Relaxed structures from a DFT study of interstitial O in amorphous In-Zn oxide (In:Zn = 1:3)

They can include metastable forms and reference structures, such as a clean host or a free molecule. Learned potentials proposed many of the starting structures, and made any amorphous part.

A periodic cell (In18O82Zn54, charge -2), relaxed in HSE06:
154
Lattice="12.2725 0 0 0 12.2725 0 0 0 12.2725" pbc="T T T"
Zn 2.023 0.537 0.079
O 0.312 9.177 0.103
O 9.16 11.481 0.149
O 7.037 1.864 0.18
O 9.83 6.402 0.211
Zn 2.312 9.343 0.311
In 9.067 1.29 0.393
Zn 3.189 3.161 0.431
O 0.012 12.153 0.372
Zn 5.389 4.975 0.587
O 4.78 6.838 0.616
O 10.836 2.427 0.782
In 10.445 4.476 0.777
Zn 8.939 8.098 0.83
O 0.28 4.532 1.121
O 7.253 5.174 1.227
O 1.993 7.426 1.247
O 10.15 9.46 1.388
Zn 5.299 11.069 1.404
O 2.051 1.924 1.486
O 3.957 9.611 1.517
Zn 5.785 2.265 1.638
O 4.487 3.723 1.798
Zn 0.25 2.607 1.991
Zn 11.906 8.758 1.956
Zn 1.005 5.968 2.231
Zn 9.111 10.9 2.221
O 5.091 0.516 2.302
Zn 0.321 11.835 2.349
O 8.852 0.656 2.376
In 3.762 7.457 2.43
O 7.061 10.681 2.358
Zn 6.978 6.554 2.472
O 8.334 7.93 2.735
O 9.922 4.661 2.789
Zn 3.284 1.09 2.889
Zn 8.021 4.111 2.877
Zn 7.043 0.399 3.063
O 2.719 5.737 3.149
O 11.899 7.129 3.11
O 11.966 1.2 3.19
O 6.976 2.595 3.194
O 12.097 10.202 3.234
O 2.235 11.757 3.236
Zn 3.355 10.225 3.272
O 5.624 7.435 3.503
In 9.821 6.713 3.737
In 6.773 9.214 3.733
Zn 10.132 0.843 3.796
In 3.69 4.179 3.889
O 2.731 8.484 3.979
O 7.887 5.658 4.133
O 3.885 2.177 4.421
O 0.511 3.629 4.41
Zn 10.896 3.943 4.353
O 9.456 11.31 4.41
Zn 0.93 7.973 4.456
O 4.891 9.989 4.611
O 6.67 0.355 4.981
O 5.41 4.552 4.99
Zn 0.111 1.791 5.09
In 6.102 2.506 5.08
Zn 1.59 11.374 5.051
O 10.278 2.246 5.168
Zn 6.226 6.29 5.196
O 10.246 8.202 5.201
In 11.09 10.261 5.161
Zn 5.026 11.769 5.359
O 10.321 5.363 5.606
Zn 3.702 8.514 5.596
O 12.157 12.121 5.597
O 7.536 9.482 5.658
O 0.805 9.591 5.671
Zn 8.112 11.468 5.83
Zn 1.054 4.801 5.874
Zn 8.419 4.875 5.92
O 2.923 4.27 6
O 0.956 6.742 6.006
O 3.227 12.177 6.019
Zn 11.415 7.046 6.3
O 7.652 3.169 6.397
O 4.993 7.323 6.439
In 3.2 2.223 6.536
O 7.677 6.479 6.726
Zn 6.001 9.034 6.777
O 1.188 1.883 6.938
Zn 4.063 5.52 6.893
In 8.905 8.312 6.893
O 5.221 1.86 6.964
In 9.403 2.061 7.015
O 10.16 10.029 7.342
O 5.66 10.942 7.411
Zn 0.195 0.157 7.465
O 8.266 0.304 7.485
O 3.283 9.166 7.47
Zn 1.258 9.33 7.466
O 0.199 4.649 7.774
Zn 10.552 5.127 7.77
In 3.531 11.234 7.836
Zn 6.41 3.146 7.99
O 10.363 7.076 7.971
Zn 6.308 0.531 8.074
O 10.947 1.131 8.136
O 5.509 4.806 8.13
O 9.454 3.71 8.327
O 1.471 11.188 8.267
O 7.273 8.53 8.37
O 2.909 6.107 8.538
Zn 0.924 6.307 8.57
In 6.81 6.407 8.635
In 0.766 2.847 8.764
O 2.955 3.088 8.81
O 0.575 8.273 8.855
Zn 11.083 9.203 8.865
Zn 6.43 10.23 9.117
In 9.656 11.992 9.129
In 3.673 7.972 9.171
O 4.333 0.059 9.366
O 6.648 1.903 9.515
In 4.077 4.715 9.769
Zn 3.186 1.542 9.927
O 8.097 10.754 9.854
O 11.391 10.999 9.934
Zn 10.009 3.094 10.036
O 5.213 6.76 9.972
O 8.308 6.48 10.085
Zn 8.367 8.615 10.139
O 4.972 9.416 10.088
Zn 1.012 11.464 10.153
O 1.233 1.17 10.284
O 11.944 3.325 10.479
O 12.246 6.2 10.476
Zn 10.355 6.714 10.508
O 10.245 8.674 10.579
O 9.858 1.234 10.669
Zn 0.614 8.011 10.867
O 2.606 8.067 10.938
Zn 4.191 10.985 10.891
Zn 7.198 3.165 10.952
O 5.601 4.213 11.107
Zn 5.689 1.064 11.184
Zn 11.768 1.468 11.447
Zn 0.702 4.682 11.443
O 8.946 3.874 11.501
O 2.691 4.688 11.489
Zn 5.64 7.977 11.495
O 2.413 11.07 11.525
O 3.87 1.599 11.726
Zn 8.068 5.644 11.789
Zn 7.557 10.693 11.796
O 5.809 11.488 11.849
O 7.419 8.669 11.922
In 10.96 10.463 11.94
Zn 2.941 6.531 12.076
